Relaxed structures: F-43m GaN(110) on P6222 CrSi2(10-10)

2 cells of GaN(110) on 1 of CrSi2(10-10), with [001] along [1-210]; the film is strained by −0.8% and −3.0% in the plane and +1.5% along its normal. The learned potential PET-MAD placed the film on the substrate, for up to three pairs of terminations. DFT then relaxed up to 6 Å on each side of the interface, with the rest of the substrate held and the rest of the film rigid, and the same atoms of each slab alone.

The interface (18 Cr, 24 Ga, 24 N and 36 Si atoms), relaxed in r2SCAN+rVV10:
102
Lattice="4.3608 0 0 0 6.3101 0 0 0 56" pbc="T T F"
Cr 1.11 0.028 7.147
Si 2.146 2.088 7.555
Si 3.314 0.008 8.094
Si 0.892 4.188 8.054
Cr 4.338 2.137 8.909
Si 3.241 4.228 9.527
Si 1.125 6.266 9.452
Si 2.171 2.101 10.067
Cr 1.088 4.21 10.801
Cr 3.277 6.309 10.783
Si 4.356 2.105 11.378
Si 1.084 0.006 12.001
Si 3.279 4.206 12.024
Cr 2.18 2.103 12.652
Si 3.274 0 13.279
Si 1.087 4.207 13.279
Si 0 2.103 13.907
Cr 1.09 0 14.54
Cr 3.271 4.207 14.54
Si 2.18 2.103 15.173
Si 3.267 0 15.8
Si 1.093 4.207 15.8
Cr 0 2.103 16.428
Si 1.093 0 17.056
Si 3.267 4.207 17.056
Si 2.18 2.103 17.683
Cr 3.271 0 18.316
Cr 1.09 4.207 18.316
Si 0 2.103 18.95
Si 1.087 0 19.577
Si 3.274 4.207 19.577
Cr 2.18 2.103 20.205
Si 3.274 0 20.832
Si 1.087 4.207 20.832
Si 0 2.103 21.46
Cr 1.09 0 22.093
Cr 3.271 4.207 22.093
Si 2.18 2.103 22.726
Si 3.267 0 23.354
Si 1.093 4.207 23.354
Cr 4.36 2.127 23.97
Si 1.1 0.017 24.59
Si 3.272 4.199 24.636
Si 2.17 2.112 25.262
Cr 3.285 0.002 25.783
Cr 1.112 4.222 25.902
Si 4.328 2.099 26.542
Si 1.174 0.01 27.09
Si 3.285 4.43 27.233
Cr 2.162 2.079 27.745
Si 1.071 4.16 28.469
Si 4.252 2.084 28.964
Si 2.699 0.172 29.413
Cr 3.149 4.091 29.655
N 1.964 0.414 31.049
Ga 0.751 5.111 31.029
Ga 0.898 2.065 31.126
N 2.096 3.625 31.146
Ga 3.087 0.425 32.695
N 4.208 2.002 32.749
Ga 3.129 3.595 32.776
N 4.209 5.182 32.765
N 2.042 0.445 34.328
Ga 0.928 2.011 34.355
N 2.026 3.594 34.357
Ga 0.936 5.183 34.352
Ga 3.111 0.444 35.952
N 4.215 2.021 35.96
Ga 3.113 3.6 35.963
N 4.216 5.178 35.959
N 2.037 0.445 37.566
Ga 0.931 2.022 37.566
N 2.037 3.6 37.566
Ga 0.931 5.177 37.566
Ga 3.112 0.445 39.18
N 4.217 2.022 39.18
Ga 3.112 3.6 39.18
N 4.217 5.178 39.18
N 2.037 0.445 40.794
Ga 0.931 2.022 40.794
N 2.037 3.6 40.794
Ga 0.931 5.177 40.794
Ga 3.112 0.445 42.408
N 4.217 2.022 42.408
Ga 3.112 3.6 42.408
N 4.217 5.178 42.408
N 2.037 0.445 44.021
Ga 0.931 2.022 44.022
N 2.037 3.6 44.021
Ga 0.931 5.177 44.022
Ga 3.12 0.445 45.613
N 4.226 2.022 45.637
Ga 3.12 3.6 45.613
N 4.226 5.177 45.637
N 2.03 0.444 47.24
N 2.03 3.599 47.24
Ga 0.943 2.022 47.28
Ga 0.943 5.177 47.28
Ga 3.322 0.443 48.656
Ga 3.322 3.598 48.656
N 4.224 2.021 48.889
N 4.224 5.176 48.889

The strained slab of F-43m GaN(110) alone (24 Ga and 24 N atoms), relaxed in r2SCAN+rVV10:
48
Lattice="4.3608 0 0 0 6.3101 0 0 0 32" pbc="T T F"
N 2.062 0.471 7.095
N 2.062 3.626 7.095
Ga 1.155 2.049 7.323
Ga 1.155 5.204 7.323
Ga 3.136 0.471 8.708
N 4.223 2.049 8.746
Ga 3.136 3.626 8.708
N 4.223 5.204 8.746
N 2.058 0.471 10.354
Ga 0.952 2.049 10.372
N 2.057 3.627 10.354
Ga 0.952 5.204 10.372
Ga 3.126 0.472 11.964
N 4.231 2.049 11.97
Ga 3.126 3.627 11.964
N 4.23 5.204 11.97
N 2.053 0.472 13.576
Ga 0.947 2.049 13.576
N 2.053 3.627 13.576
Ga 0.947 5.204 13.576
Ga 3.127 0.471 15.19
N 4.233 2.049 15.19
Ga 3.127 3.627 15.19
N 4.233 5.204 15.19
N 2.053 0.472 16.804
Ga 0.947 2.049 16.804
N 2.053 3.627 16.804
Ga 0.947 5.204 16.804
Ga 3.127 0.471 18.418
N 4.233 2.049 18.418
Ga 3.127 3.627 18.418
N 4.233 5.204 18.418
N 2.053 0.472 20.032
Ga 0.947 2.049 20.032
N 2.053 3.627 20.032
Ga 0.947 5.204 20.032
Ga 3.136 0.472 21.623
N 4.241 2.049 21.647
Ga 3.136 3.627 21.623
N 4.241 5.204 21.647
N 2.046 0.471 23.25
N 2.046 3.626 23.25
Ga 0.959 2.049 23.29
Ga 0.959 5.204 23.29
Ga 3.338 0.47 24.666
Ga 3.338 3.625 24.666
N 4.24 2.047 24.898
N 4.24 5.202 24.898
